Relaxed structures from a DFT study of an adlayer of atomic F on Si-terminated TaSi2(10-12)

They can include metastable forms and reference structures, such as a clean host or a free molecule. Learned potentials proposed many of the starting structures, and made any amorphous part.

A slab (FSi60Ta27), relaxed in rev-vdW-DF2 with the first 45 atoms held:
88
Lattice="14.3049 0 0 -4.6427 10.6756 0 0 0 22.5" pbc="T T F"
Si 10.787 1.638 6
Si 6.519 2.264 6.038
Si -0.298 5.197 6
Si 9.74 5.822 6.038
Si 2.923 8.755 6
Si -1.344 9.381 6.038
Si 13.721 0.529 6.488
Si 2.636 4.087 6.488
Si 5.857 7.646 6.488
Ta 8.317 0.564 6.88
Si 4.068 1.101 6.86
Ta 11.538 4.123 6.88
Si 7.289 4.66 6.86
Ta 0.454 7.681 6.88
Si 10.509 8.218 6.86
Ta 0.257 3.004 7.31
Ta 3.478 6.563 7.31
Ta 6.698 10.121 7.31
Ta 1.67 0.107 7.74
Ta 4.891 3.665 7.74
Ta 8.112 7.224 7.74
Si 9.069 3.049 7.759
Si -2.015 6.607 7.759
Si 1.205 10.166 7.759
Si 12.182 1.921 8.132
Si 1.098 5.48 8.132
Si 4.319 9.038 8.132
Si 6.761 2.045 8.581
Si 2.493 2.671 8.62
Si 9.981 5.604 8.581
Si 5.714 6.229 8.62
Si -1.103 9.162 8.581
Si 8.935 9.788 8.62
Si 9.695 0.936 9.069
Si -1.389 4.494 9.069
Si 1.831 8.053 9.069
Si 0.042 1.508 9.442
Si 3.263 5.067 9.442
Si 6.483 8.625 9.442
Ta 4.291 0.971 9.461
Ta 7.512 4.53 9.461
Ta 10.733 8.088 9.461
Ta 10.536 3.411 9.891
Ta -0.548 6.97 9.891
Ta 2.672 10.528 9.891
Ta 11.947 0.513 10.299
Si 5.044 3.448 10.306
Ta 0.862 4.07 10.301
Si 8.268 7 10.308
Ta 4.085 7.634 10.306
Si -2.823 10.555 10.308
Si 8.173 2.33 10.701
Si 11.395 5.885 10.699
Si 0.317 9.435 10.705
Si 2.712 2.468 11.235
Si 12.777 3.073 11.168
Si 1.695 6.63 11.182
Si 4.914 10.197 11.16
Si 5.922 6.024 11.257
Si 9.143 9.576 11.258
Si 5.658 1.369 11.71
Si 8.866 4.92 11.706
Si -2.225 8.477 11.721
Ta 0.293 1.405 12.022
Ta 3.513 4.965 12.021
Ta 6.731 8.525 12.019
Si 10.377 1.917 12.184
Si -0.69 5.463 12.206
Si 2.544 9.04 12.203
Ta 3.293 0.251 12.391
Ta 6.534 3.798 12.378
Ta 9.756 7.347 12.387
Ta 11.12 4.453 12.83
Ta 0.036 7.976 12.828
Si 12.207 0.268 12.937
Ta 7.928 0.909 12.854
Si 1.142 3.793 12.948
Si 4.353 7.368 12.954
Si 4.107 2.687 13.247
Si 7.376 6.223 13.235
Si -3.721 9.782 13.243
Si 0.881 10.314 13.521
Si 12.763 2.638 13.573
Si 8.85 3.339 13.625
Si 1.641 6.139 13.582
Si -2.232 6.853 13.616
Si 4.953 9.768 13.554
F 6.528 0.439 14.674

A slab (F3Si60Ta27), relaxed in rev-vdW-DF2 with the first 45 atoms held:
90
Lattice="14.3049 0 0 -4.6427 10.6756 0 0 0 22.5" pbc="T T F"
Si 10.787 1.638 6
Si 6.519 2.264 6.038
Si -0.298 5.197 6
Si 9.74 5.822 6.038
Si 2.923 8.755 6
Si -1.344 9.381 6.038
Si 13.721 0.529 6.488
Si 2.636 4.087 6.488
Si 5.857 7.646 6.488
Ta 8.317 0.564 6.88
Si 4.068 1.101 6.86
Ta 11.538 4.123 6.88
Si 7.289 4.66 6.86
Ta 0.454 7.681 6.88
Si 10.509 8.218 6.86
Ta 0.257 3.004 7.31
Ta 3.478 6.563 7.31
Ta 6.698 10.121 7.31
Ta 1.67 0.107 7.74
Ta 4.891 3.665 7.74
Ta 8.112 7.224 7.74
Si 9.069 3.049 7.759
Si -2.015 6.607 7.759
Si 1.205 10.166 7.759
Si 12.182 1.921 8.132
Si 1.098 5.48 8.132
Si 4.319 9.038 8.132
Si 6.761 2.045 8.581
Si 2.493 2.671 8.62
Si 9.981 5.604 8.581
Si 5.714 6.229 8.62
Si -1.103 9.162 8.581
Si 8.935 9.788 8.62
Si 9.695 0.936 9.069
Si -1.389 4.494 9.069
Si 1.831 8.053 9.069
Si 0.042 1.508 9.442
Si 3.263 5.067 9.442
Si 6.483 8.625 9.442
Ta 4.291 0.971 9.461
Ta 7.512 4.53 9.461
Ta 10.733 8.088 9.461
Ta 10.536 3.411 9.891
Ta -0.548 6.97 9.891
Ta 2.672 10.528 9.891
Ta 11.955 0.522 10.297
Si 5.05 3.454 10.307
Ta 0.863 4.07 10.29
Si 8.263 6.996 10.3
Ta 4.084 7.636 10.303
Si -2.811 10.572 10.316
Si 8.179 2.326 10.697
Si 11.401 5.882 10.687
Si 0.321 9.427 10.703
Si 2.712 2.48 11.243
Si 12.771 3.076 11.159
Si 1.69 6.635 11.18
Si 4.918 10.2 11.157
Si 5.914 6.027 11.274
Si 9.107 9.585 11.341
Si 5.667 1.377 11.705
Si 8.873 4.907 11.708
Si -2.235 8.467 11.77
Ta 0.288 1.443 11.996
Ta 3.507 4.968 12.026
Ta 6.728 8.525 12.023
Si 10.363 1.906 12.186
Si -0.704 5.479 12.189
Si 2.55 9.045 12.207
Ta 9.759 7.31 12.336
Ta 3.319 0.258 12.376
Ta 6.543 3.797 12.38
Ta 11.153 4.44 12.795
Ta 0.03 7.989 12.84
Si 12.211 0.373 12.924
Ta 7.933 0.916 12.85
Si 1.084 3.84 12.933
Si 4.335 7.397 12.95
Si 4.116 2.689 13.246
Si 7.403 6.234 13.229
Si -3.655 9.914 13.253
Si 0.9 10.324 13.52
Si 8.878 3.339 13.638
Si 1.669 6.177 13.584
Si -2.229 6.807 13.626
Si 5.006 9.818 13.56
Si 12.937 2.787 13.774
F 6.528 0.455 14.677
F -4.031 9.589 14.807
F -0.993 2.452 15.324

A slab (F3Si60Ta27), relaxed in rev-vdW-DF2 with the first 45 atoms held:
90
Lattice="14.3049 0 0 -4.6427 10.6756 0 0 0 22.5" pbc="T T F"
Si 10.787 1.638 6
Si 6.519 2.264 6.038
Si -0.298 5.197 6
Si 9.74 5.822 6.038
Si 2.923 8.755 6
Si -1.344 9.381 6.038
Si 13.721 0.529 6.488
Si 2.636 4.087 6.488
Si 5.857 7.646 6.488
Ta 8.317 0.564 6.88
Si 4.068 1.101 6.86
Ta 11.538 4.123 6.88
Si 7.289 4.66 6.86
Ta 0.454 7.681 6.88
Si 10.509 8.218 6.86
Ta 0.257 3.004 7.31
Ta 3.478 6.563 7.31
Ta 6.698 10.121 7.31
Ta 1.67 0.107 7.74
Ta 4.891 3.665 7.74
Ta 8.112 7.224 7.74
Si 9.069 3.049 7.759
Si -2.015 6.607 7.759
Si 1.205 10.166 7.759
Si 12.182 1.921 8.132
Si 1.098 5.48 8.132
Si 4.319 9.038 8.132
Si 6.761 2.045 8.581
Si 2.493 2.671 8.62
Si 9.981 5.604 8.581
Si 5.714 6.229 8.62
Si -1.103 9.162 8.581
Si 8.935 9.788 8.62
Si 9.695 0.936 9.069
Si -1.389 4.494 9.069
Si 1.831 8.053 9.069
Si 0.042 1.508 9.442
Si 3.263 5.067 9.442
Si 6.483 8.625 9.442
Ta 4.291 0.971 9.461
Ta 7.512 4.53 9.461
Ta 10.733 8.088 9.461
Ta 10.536 3.411 9.891
Ta -0.548 6.97 9.891
Ta 2.672 10.528 9.891
Ta 11.949 0.518 10.295
Si 5.061 3.46 10.303
Ta 0.865 4.076 10.295
Si 8.282 7.019 10.303
Ta 4.086 7.635 10.294
Si -2.802 10.577 10.303
Si 8.192 2.312 10.683
Si 11.413 5.87 10.683
Si 0.329 9.429 10.683
Si 12.768 3.091 11.165
Si 1.684 6.649 11.165
Si 4.905 10.207 11.164
Si 2.677 2.476 11.314
Si 5.897 6.034 11.316
Si 9.118 9.593 11.314
Si 5.66 1.346 11.726
Si 8.88 4.905 11.728
Si -2.204 8.464 11.726
Ta 0.292 1.444 12
Ta 3.512 5.003 12
Ta 6.733 8.562 12.001
Si 10.399 1.939 12.199
Si -0.685 5.496 12.199
Si 2.535 9.055 12.199
Ta 3.348 0.21 12.326
Ta 6.569 3.769 12.326
Ta 9.791 7.327 12.326
Ta 7.915 0.92 12.839
Ta 11.136 4.479 12.839
Ta 0.051 8.038 12.839
Si 12.191 0.298 12.942
Si 1.107 3.855 12.942
Si 4.326 7.415 12.941
Si 4.225 2.79 13.227
Si 7.447 6.349 13.227
Si -3.639 9.906 13.228
Si 12.798 2.675 13.573
Si 8.874 3.291 13.609
Si 1.714 6.234 13.573
Si -2.21 6.851 13.608
Si 4.935 9.793 13.573
Si 1.01 10.411 13.608
F 3.929 2.511 14.809
F 7.151 6.059 14.807
F -3.936 9.626 14.81

A slab (F3Si60Ta27), relaxed in rev-vdW-DF2 with the first 45 atoms held:
90
Lattice="14.3049 0 0 -4.6427 10.6756 0 0 0 22.5" pbc="T T F"
Si 10.787 1.638 6
Si 6.519 2.264 6.038
Si -0.298 5.197 6
Si 9.74 5.822 6.038
Si 2.923 8.755 6
Si -1.344 9.381 6.038
Si 13.721 0.529 6.488
Si 2.636 4.087 6.488
Si 5.857 7.646 6.488
Ta 8.317 0.564 6.88
Si 4.068 1.101 6.86
Ta 11.538 4.123 6.88
Si 7.289 4.66 6.86
Ta 0.454 7.681 6.88
Si 10.509 8.218 6.86
Ta 0.257 3.004 7.31
Ta 3.478 6.563 7.31
Ta 6.698 10.121 7.31
Ta 1.67 0.107 7.74
Ta 4.891 3.665 7.74
Ta 8.112 7.224 7.74
Si 9.069 3.049 7.759
Si -2.015 6.607 7.759
Si 1.205 10.166 7.759
Si 12.182 1.921 8.132
Si 1.098 5.48 8.132
Si 4.319 9.038 8.132
Si 6.761 2.045 8.581
Si 2.493 2.671 8.62
Si 9.981 5.604 8.581
Si 5.714 6.229 8.62
Si -1.103 9.162 8.581
Si 8.935 9.788 8.62
Si 9.695 0.936 9.069
Si -1.389 4.494 9.069
Si 1.831 8.053 9.069
Si 0.042 1.508 9.442
Si 3.263 5.067 9.442
Si 6.483 8.625 9.442
Ta 4.291 0.971 9.461
Ta 7.512 4.53 9.461
Ta 10.733 8.088 9.461
Ta 10.536 3.411 9.891
Ta -0.548 6.97 9.891
Ta 2.672 10.528 9.891
Ta 11.949 0.519 10.302
Si 5.058 3.456 10.311
Ta 0.865 4.073 10.292
Si 8.265 7.008 10.292
Ta 4.08 7.629 10.294
Si -2.805 10.57 10.303
Si 8.185 2.311 10.7
Si 11.403 5.882 10.689
Si 0.322 9.432 10.688
Si 12.772 3.08 11.15
Si 5.938 6.04 11.247
Si 1.678 6.639 11.161
Si 4.912 10.191 11.18
Si 2.683 2.477 11.318
Si 9.109 9.593 11.321
Si 5.645 1.36 11.748
Si 8.889 4.925 11.701
Si -2.221 8.458 11.726
Ta 0.297 1.437 11.998
Ta 3.515 5.002 11.997
Ta 6.736 8.525 12.025
Si 10.403 1.928 12.199
Si -0.72 5.489 12.184
Si 2.524 9.037 12.197
Ta 3.336 0.207 12.33
Ta 9.754 7.33 12.331
Ta 6.542 3.817 12.373
Ta 7.9 0.871 12.839
Ta 11.155 4.465 12.839
Ta 0.029 8.019 12.832
Si 1.1 3.863 12.932
Si 4.332 7.382 12.941
Si 12.19 0.282 12.951
Si 4.211 2.799 13.246
Si 7.364 6.247 13.243
Si -3.648 9.889 13.242
Si 8.766 3.208 13.52
Si 12.856 2.685 13.553
Si 1.713 6.235 13.569
Si -2.245 6.874 13.631
Si 4.883 9.716 13.586
Si 0.996 10.397 13.611
F 9.75 4.004 14.682
F 3.851 2.481 14.808
F -3.941 9.677 14.836

A slab (F9Si60Ta27), relaxed in rev-vdW-DF2 with the first 45 atoms held:
96
Lattice="14.3049 0 0 -4.6427 10.6756 0 0 0 22.5" pbc="T T F"
Si 10.787 1.638 6
Si 6.519 2.264 6.038
Si -0.298 5.197 6
Si 9.74 5.822 6.038
Si 2.923 8.755 6
Si -1.344 9.381 6.038
Si 13.721 0.529 6.488
Si 2.636 4.087 6.488
Si 5.857 7.646 6.488
Ta 8.317 0.564 6.88
Si 4.068 1.101 6.86
Ta 11.538 4.123 6.88
Si 7.289 4.66 6.86
Ta 0.454 7.681 6.88
Si 10.509 8.218 6.86
Ta 0.257 3.004 7.31
Ta 3.478 6.563 7.31
Ta 6.698 10.121 7.31
Ta 1.67 0.107 7.74
Ta 4.891 3.665 7.74
Ta 8.112 7.224 7.74
Si 9.069 3.049 7.759
Si -2.015 6.607 7.759
Si 1.205 10.166 7.759
Si 12.182 1.921 8.132
Si 1.098 5.48 8.132
Si 4.319 9.038 8.132
Si 6.761 2.045 8.581
Si 2.493 2.671 8.62
Si 9.981 5.604 8.581
Si 5.714 6.229 8.62
Si -1.103 9.162 8.581
Si 8.935 9.788 8.62
Si 9.695 0.936 9.069
Si -1.389 4.494 9.069
Si 1.831 8.053 9.069
Si 0.042 1.508 9.442
Si 3.263 5.067 9.442
Si 6.483 8.625 9.442
Ta 4.291 0.971 9.461
Ta 7.512 4.53 9.461
Ta 10.733 8.088 9.461
Ta 10.536 3.411 9.891
Ta -0.548 6.97 9.891
Ta 2.672 10.528 9.891
Ta 11.959 0.512 10.312
Si 5.052 3.441 10.289
Ta 0.871 4.069 10.319
Si 8.26 7.037 10.293
Ta 4.084 7.649 10.291
Si -2.81 10.565 10.329
Si 8.188 2.305 10.687
Si 11.41 5.85 10.687
Si 0.335 9.438 10.667
Si 12.78 3.049 11.166
Si 1.674 6.639 11.241
Si 9.232 9.606 11.172
Si 4.91 10.188 11.165
Si 2.718 2.49 11.275
Si 5.895 6.06 11.267
Si -2.167 8.431 11.64
Si 8.906 4.888 11.723
Si 5.618 1.347 11.77
Ta 3.541 5.011 11.984
Ta 6.765 8.566 12.006
Ta 0.295 1.395 12.051
Si 10.339 1.919 12.137
Si -0.758 5.51 12.132
Si 2.475 9.006 12.141
Ta 6.525 3.794 12.308
Ta 9.737 7.309 12.331
Ta 3.304 0.221 12.384
Ta 7.91 0.85 12.791
Ta 11.158 4.372 12.816
Ta 0.04 8.056 12.82
Si 4.403 7.578 12.918
Si 12.139 0.351 12.961
Si 0.854 3.932 12.983
Si 4.226 2.876 13.236
Si 7.389 6.285 13.206
Si 8.747 3.163 13.521
Si -2.355 6.743 13.522
F 1.732 0.562 13.636
Si 9.153 9.398 13.589
Si 1.046 10.406 13.638
Si 12.889 2.657 13.801
Si 5.166 10.019 13.797
Si 2.232 5.588 14.072
F 1.247 6.947 14.421
F -1.404 7.647 14.63
F 9.732 3.927 14.685
F 3.903 2.403 14.761
F 7.173 6.112 14.81
F 5.548 9.649 15.337
F 13.209 2.361 15.371
F 2.635 5.271 15.589

A slab (F9Si60Ta27), relaxed in rev-vdW-DF2 with the first 45 atoms held:
96
Lattice="14.3049 0 0 -4.6427 10.6756 0 0 0 22.5" pbc="T T F"
Si 10.787 1.638 6
Si 6.519 2.264 6.038
Si -0.298 5.197 6
Si 9.74 5.822 6.038
Si 2.923 8.755 6
Si -1.344 9.381 6.038
Si 13.721 0.529 6.488
Si 2.636 4.087 6.488
Si 5.857 7.646 6.488
Ta 8.317 0.564 6.88
Si 4.068 1.101 6.86
Ta 11.538 4.123 6.88
Si 7.289 4.66 6.86
Ta 0.454 7.681 6.88
Si 10.509 8.218 6.86
Ta 0.257 3.004 7.31
Ta 3.478 6.563 7.31
Ta 6.698 10.121 7.31
Ta 1.67 0.107 7.74
Ta 4.891 3.665 7.74
Ta 8.112 7.224 7.74
Si 9.069 3.049 7.759
Si -2.015 6.607 7.759
Si 1.205 10.166 7.759
Si 12.182 1.921 8.132
Si 1.098 5.48 8.132
Si 4.319 9.038 8.132
Si 6.761 2.045 8.581
Si 2.493 2.671 8.62
Si 9.981 5.604 8.581
Si 5.714 6.229 8.62
Si -1.103 9.162 8.581
Si 8.935 9.788 8.62
Si 9.695 0.936 9.069
Si -1.389 4.494 9.069
Si 1.831 8.053 9.069
Si 0.042 1.508 9.442
Si 3.263 5.067 9.442
Si 6.483 8.625 9.442
Ta 4.291 0.971 9.461
Ta 7.512 4.53 9.461
Ta 10.733 8.088 9.461
Ta 10.536 3.411 9.891
Ta -0.548 6.97 9.891
Ta 2.672 10.528 9.891
Ta 11.948 0.524 10.289
Si 5.046 3.463 10.294
Ta 0.864 4.082 10.289
Si 8.266 7.022 10.294
Ta 4.084 7.641 10.289
Si -2.818 10.58 10.294
Si 8.189 2.311 10.692
Si 11.41 5.87 10.692
Si 0.325 9.428 10.692
Si 12.777 3.072 11.142
Si 1.692 6.63 11.142
Si 4.913 10.189 11.142
Si 2.659 2.491 11.312
Si 5.88 6.05 11.312
Si 9.101 9.608 11.312
Si 5.665 1.352 11.738
Si 8.886 4.911 11.738
Si -2.198 8.469 11.738
Ta 0.282 1.428 11.994
Ta 3.503 4.986 11.993
Ta 6.724 8.545 11.993
Si 10.368 1.887 12.175
Si -0.716 5.446 12.175
Si 2.505 9.004 12.175
Ta 3.303 0.233 12.313
Ta 6.524 3.792 12.313
Ta 9.745 7.35 12.313
Ta 7.934 0.827 12.802
Ta 11.155 4.386 12.802
Ta 0.07 7.944 12.802
Si 12.191 0.359 12.924
Si 1.107 3.917 12.924
Si 4.328 7.476 12.924
Si 4.191 2.793 13.226
Si 7.412 6.352 13.226
Si -3.672 9.91 13.226
Si 8.76 3.168 13.513
Si -2.325 6.727 13.513
Si 0.896 10.285 13.513
Si 13.022 2.796 13.756
Si 1.938 6.354 13.756
Si 5.159 9.913 13.756
F 6.525 0.387 14.674
F 9.746 3.946 14.674
F -1.339 7.504 14.674
F 3.956 2.461 14.803
F 7.178 6.022 14.804
F -3.905 9.58 14.804
F -0.975 2.479 15.318
F 2.244 6.036 15.318
F 5.466 9.595 15.318

A slab (F9Si60Ta27), relaxed in rev-vdW-DF2 with the first 45 atoms held:
96
Lattice="14.3049 0 0 -4.6427 10.6756 0 0 0 22.5" pbc="T T F"
Si 10.787 1.638 6
Si 6.519 2.264 6.038
Si -0.298 5.197 6
Si 9.74 5.822 6.038
Si 2.923 8.755 6
Si -1.344 9.381 6.038
Si 13.721 0.529 6.488
Si 2.636 4.087 6.488
Si 5.857 7.646 6.488
Ta 8.317 0.564 6.88
Si 4.068 1.101 6.86
Ta 11.538 4.123 6.88
Si 7.289 4.66 6.86
Ta 0.454 7.681 6.88
Si 10.509 8.218 6.86
Ta 0.257 3.004 7.31
Ta 3.478 6.563 7.31
Ta 6.698 10.121 7.31
Ta 1.67 0.107 7.74
Ta 4.891 3.665 7.74
Ta 8.112 7.224 7.74
Si 9.069 3.049 7.759
Si -2.015 6.607 7.759
Si 1.205 10.166 7.759
Si 12.182 1.921 8.132
Si 1.098 5.48 8.132
Si 4.319 9.038 8.132
Si 6.761 2.045 8.581
Si 2.493 2.671 8.62
Si 9.981 5.604 8.581
Si 5.714 6.229 8.62
Si -1.103 9.162 8.581
Si 8.935 9.788 8.62
Si 9.695 0.936 9.069
Si -1.389 4.494 9.069
Si 1.831 8.053 9.069
Si 0.042 1.508 9.442
Si 3.263 5.067 9.442
Si 6.483 8.625 9.442
Ta 4.291 0.971 9.461
Ta 7.512 4.53 9.461
Ta 10.733 8.088 9.461
Ta 10.536 3.411 9.891
Ta -0.548 6.97 9.891
Ta 2.672 10.528 9.891
Ta 11.954 0.512 10.313
Si 5.058 3.458 10.291
Ta 0.867 4.068 10.315
Si 8.261 7.025 10.298
Ta 4.088 7.648 10.293
Si -2.823 10.56 10.324
Si 8.183 2.313 10.672
Si 11.409 5.851 10.689
Si 0.344 9.429 10.684
Si 12.775 3.038 11.175
Si 9.229 9.597 11.155
Si 4.906 10.193 11.154
Si 2.719 2.508 11.258
Si 5.904 6.051 11.275
Si 1.679 6.631 11.253
Si 5.641 1.356 11.742
Si 8.888 4.884 11.738
Si -2.176 8.441 11.671
Ta 0.296 1.389 12.049
Ta 3.546 5.011 11.985
Ta 6.761 8.568 12.011
Si 10.291 1.921 12.113
Si -0.747 5.517 12.133
Si 2.52 9.019 12.161
Ta 6.559 3.776 12.303
Ta 9.731 7.306 12.349
Ta 3.259 0.255 12.371
Ta 7.932 0.887 12.796
Ta 11.135 4.371 12.804
Ta 0.047 7.997 12.833
Si 4.427 7.543 12.915
Si 12.129 0.384 12.964
Si 0.812 3.907 12.99
Si 4.239 2.885 13.236
Si 7.399 6.272 13.21
Si -2.357 6.723 13.523
Si 0.892 10.321 13.511
Si 8.868 3.269 13.634
Si 9.153 9.427 13.561
F 1.723 0.62 13.656
Si 12.823 2.656 13.836
Si 5.208 10.064 13.762
Si 2.223 5.528 14.079
F 1.249 6.898 14.429
F 6.523 0.436 14.663
F -1.397 7.582 14.651
F 3.978 2.405 14.771
F 7.106 6.104 14.801
F 5.482 9.66 15.316
F 13.239 2.37 15.386
F 2.615 5.203 15.597

A slab (F12Si60Ta27), relaxed in rev-vdW-DF2 with the first 45 atoms held:
99
Lattice="14.3049 0 0 -4.6427 10.6756 0 0 0 22.5" pbc="T T F"
Si 10.787 1.638 6
Si 6.519 2.264 6.038
Si -0.298 5.197 6
Si 9.74 5.822 6.038
Si 2.923 8.755 6
Si -1.344 9.381 6.038
Si 13.721 0.529 6.488
Si 2.636 4.087 6.488
Si 5.857 7.646 6.488
Ta 8.317 0.564 6.88
Si 4.068 1.101 6.86
Ta 11.538 4.123 6.88
Si 7.289 4.66 6.86
Ta 0.454 7.681 6.88
Si 10.509 8.218 6.86
Ta 0.257 3.004 7.31
Ta 3.478 6.563 7.31
Ta 6.698 10.121 7.31
Ta 1.67 0.107 7.74
Ta 4.891 3.665 7.74
Ta 8.112 7.224 7.74
Si 9.069 3.049 7.759
Si -2.015 6.607 7.759
Si 1.205 10.166 7.759
Si 12.182 1.921 8.132
Si 1.098 5.48 8.132
Si 4.319 9.038 8.132
Si 6.761 2.045 8.581
Si 2.493 2.671 8.62
Si 9.981 5.604 8.581
Si 5.714 6.229 8.62
Si -1.103 9.162 8.581
Si 8.935 9.788 8.62
Si 9.695 0.936 9.069
Si -1.389 4.494 9.069
Si 1.831 8.053 9.069
Si 0.042 1.508 9.442
Si 3.263 5.067 9.442
Si 6.483 8.625 9.442
Ta 4.291 0.971 9.461
Ta 7.512 4.53 9.461
Ta 10.733 8.088 9.461
Ta 10.536 3.411 9.891
Ta -0.548 6.97 9.891
Ta 2.672 10.528 9.891
Ta 11.941 0.518 10.285
Si 5.066 3.455 10.321
Ta 0.864 4.069 10.312
Si 8.266 7.027 10.306
Ta 4.086 7.657 10.287
Si -2.818 10.577 10.297
Si 8.169 2.298 10.71
Si 11.404 5.873 10.686
Si 0.326 9.43 10.694
Si 12.765 3.059 11.145
Si 4.907 10.187 11.138
Si 5.914 6.035 11.241
Si 1.68 6.618 11.24
Si 2.683 2.515 11.345
Si 9.097 9.605 11.334
Si 5.694 1.377 11.744
Si 8.868 4.977 11.733
Si -2.195 8.473 11.743
Ta 0.282 1.431 11.987
Ta 3.539 5 11.968
Ta 6.709 8.522 11.974
Si 10.317 1.902 12.122
Si -0.745 5.483 12.109
Si 2.511 9.02 12.154
Ta 3.312 0.243 12.314
Ta 9.786 7.356 12.338
Ta 6.567 3.822 12.381
Ta 11.143 4.384 12.786
Ta 0.057 7.964 12.825
Si 12.129 0.32 12.917
Ta 7.948 0.815 12.877
Si 4.314 7.436 12.896
Si 0.831 3.874 13.012
Si -3.656 9.933 13.248
Si 4.229 2.86 13.267
Si 7.442 6.442 13.306
Si -2.298 6.7 13.521
Si 0.858 10.286 13.509
Si 8.787 3.222 13.639
Si 5.039 9.682 13.737
Si 12.89 2.65 13.784
Si 2.257 5.49 14.085
F 6.625 5.397 14.348
F 1.263 6.846 14.409
F 8.712 6.811 14.411
F 6.512 0.36 14.662
F 9.771 4.169 14.657
F -1.345 7.525 14.678
F 8.728 1.934 14.777
F 3.893 2.451 14.81
F -3.911 9.633 14.827
F 5.373 9.499 15.316
F 13.198 2.347 15.351
F 2.666 5.202 15.604

A slab (F12Si60Ta27), relaxed in rev-vdW-DF2 with the first 45 atoms held:
99
Lattice="14.3049 0 0 -4.6427 10.6756 0 0 0 22.5" pbc="T T F"
Si 10.787 1.638 6
Si 6.519 2.264 6.038
Si -0.298 5.197 6
Si 9.74 5.822 6.038
Si 2.923 8.755 6
Si -1.344 9.381 6.038
Si 13.721 0.529 6.488
Si 2.636 4.087 6.488
Si 5.857 7.646 6.488
Ta 8.317 0.564 6.88
Si 4.068 1.101 6.86
Ta 11.538 4.123 6.88
Si 7.289 4.66 6.86
Ta 0.454 7.681 6.88
Si 10.509 8.218 6.86
Ta 0.257 3.004 7.31
Ta 3.478 6.563 7.31
Ta 6.698 10.121 7.31
Ta 1.67 0.107 7.74
Ta 4.891 3.665 7.74
Ta 8.112 7.224 7.74
Si 9.069 3.049 7.759
Si -2.015 6.607 7.759
Si 1.205 10.166 7.759
Si 12.182 1.921 8.132
Si 1.098 5.48 8.132
Si 4.319 9.038 8.132
Si 6.761 2.045 8.581
Si 2.493 2.671 8.62
Si 9.981 5.604 8.581
Si 5.714 6.229 8.62
Si -1.103 9.162 8.581
Si 8.935 9.788 8.62
Si 9.695 0.936 9.069
Si -1.389 4.494 9.069
Si 1.831 8.053 9.069
Si 0.042 1.508 9.442
Si 3.263 5.067 9.442
Si 6.483 8.625 9.442
Ta 4.291 0.971 9.461
Ta 7.512 4.53 9.461
Ta 10.733 8.088 9.461
Ta 10.536 3.411 9.891
Ta -0.548 6.97 9.891
Ta 2.672 10.528 9.891
Ta 11.941 0.514 10.26
Si 5.049 3.434 10.287
Ta 0.852 4.091 10.348
Si 8.274 7.025 10.322
Ta 4.096 7.65 10.315
Si -2.817 10.566 10.311
Si 8.181 2.317 10.69
Si 11.403 5.882 10.703
Si 0.31 9.426 10.687
Si 12.78 3.078 11.147
Si 4.908 10.205 11.136
Si 2.688 2.43 11.218
Si 1.704 6.626 11.238
Si 9.135 9.586 11.244
Si 5.881 6.046 11.296
Si 5.653 1.348 11.75
Si 8.883 4.931 11.747
Si -2.244 8.5 11.778
Ta 0.248 1.399 11.999
Ta 3.511 4.922 11.971
Ta 6.711 8.555 11.973
Si -0.729 5.445 12.081
Si 2.474 9.029 12.098
Si 10.367 1.889 12.158
Ta 6.508 3.797 12.314
Ta 3.332 0.211 12.364
Ta 9.737 7.371 12.403
Ta 7.946 0.842 12.802
Ta 11.143 4.362 12.798
Ta 0.056 7.961 12.812
Si 12.159 0.313 12.856
Si 1.272 3.686 13.046
Si 4.372 7.745 12.968
Si 7.366 6.365 13.241
Si 4.136 2.774 13.26
Si -3.649 10.021 13.344
Si 8.746 3.176 13.517
Si -2.262 6.658 13.478
Si 0.929 10.279 13.525
Si 12.852 2.6 13.739
Si 5.29 10.097 13.792
Si 2.877 6.165 14.079
F 9.829 8.841 14.271
F 1.412 6.978 14.393
F -2.418 10.266 14.496
F 0.937 4.224 14.574
F 6.583 0.359 14.679
F 9.741 3.936 14.681
F -1.312 7.465 14.653
F 7.032 6.043 14.805
F 4.042 2.517 14.865
F 13.046 2.262 15.315
F 5.629 9.766 15.345
F 3.296 5.883 15.593
